Relaxed structures: GaAs0.0625Sb0.9375/In0.4375Al0.5625As0.5Sb0.5 on GaSb(001)

Each layer is strained to the substrate's lattice, and an alloy is one quasirandom cell.

A superlattice of the two layers (Al13As14Ga24In11Sb34), relaxed in r2SCAN:
96
Lattice="8.6394 0 0 0 8.6394 0 0 0 36.3008" pbc="T T T"
Ga 8.631 4.302 0.748
Ga 4.321 4.389 0.74
Ga 4.212 8.577 0.819
Ga 0.116 0.006 0.868
Sb 2.159 4.314 2.252
Sb 6.475 4.335 2.272
As 2.174 8.636 2.286
Sb 6.474 8.625 2.265
Ga 2.177 2.067 3.7
Ga 2.155 6.565 3.701
Ga 6.466 2.154 3.768
Ga 6.485 6.486 3.796
Sb 0.015 2.145 5.251
Sb 4.307 2.146 5.277
Sb 0.02 6.493 5.278
Sb 4.3 6.491 5.27
Ga 0.002 0.005 6.8
Ga 0.015 4.314 6.787
Ga 4.308 4.32 6.793
Ga 4.318 8.637 6.805
Sb 2.158 0.002 8.321
Sb 6.482 0.001 8.318
Sb 2.16 4.318 8.327
Sb 6.482 4.319 8.329
Ga 2.16 2.157 9.842
Ga 2.159 6.483 9.84
Ga 6.482 2.14 9.862
Ga 6.484 6.5 9.86
Sb 0.017 2.143 11.382
Sb 4.306 2.138 11.375
Sb 0.016 6.499 11.38
Sb 4.307 6.503 11.375
Ga 4.316 4.32 12.849
Ga 0.094 0 12.95
Ga 0.005 4.323 12.868
Ga 4.231 0.002 12.954
As 2.159 0 14.37
Sb 6.488 0.006 14.403
Sb 2.171 4.324 14.374
Sb 6.469 4.32 14.37
Ga 2.164 2.058 15.8
Ga 2.178 6.586 15.809
Ga 6.479 2.174 15.913
Ga 6.465 6.472 15.898
Sb 4.285 2.128 17.385
Sb 0.038 2.217 17.375
Sb 0.024 6.435 17.352
Sb 4.3 6.524 17.405
Al 4.216 4.319 18.884
Al 4.32 0.017 18.999
Al 0.115 4.338 18.961
In 8.613 8.636 19.06
As 2.203 4.347 20.312
Sb 6.446 4.265 20.38
As 2.286 8.627 20.385
As 6.329 0.06 20.456
In 2.231 2.181 21.844
Al 6.397 2.053 21.891
In 2.288 6.476 21.916
In 6.34 6.568 22.027
Sb 8.56 2.108 23.389
Sb 0.031 6.518 23.533
Sb 4.392 2.147 23.614
As 4.273 6.522 23.679
Al 4.338 4.438 25.005
In 8.582 4.266 25.125
Al 4.245 8.553 25.131
In 0.091 0.048 25.252
Sb 2.279 4.235 26.629
As 2.313 0.061 26.676
Sb 6.325 4.359 26.747
Sb 6.366 8.599 26.764
Al 2.343 2.05 28.133
Al 6.303 2.164 28.233
In 2.215 6.543 28.222
Al 6.439 6.468 28.354
Sb 0.032 2.224 29.506
As 8.572 6.42 29.631
As 4.289 2.127 29.686
As 4.4 6.504 29.775
Al 4.252 4.305 30.99
Al 0.088 4.407 31.04
Al 4.336 0.013 31.083
In 8.603 8.586 31.138
As 2.192 4.365 32.353
As 2.279 8.608 32.437
Sb 6.467 4.249 32.502
As 6.341 0.061 32.555
In 2.177 2.183 33.864
Al 6.452 2.041 34.003
In 2.29 6.468 33.982
In 6.339 6.563 34.115
Sb 4.351 2.146 35.603
Sb 8.599 2.114 35.563
Sb 0.038 6.511 35.63
As 4.267 6.499 35.725
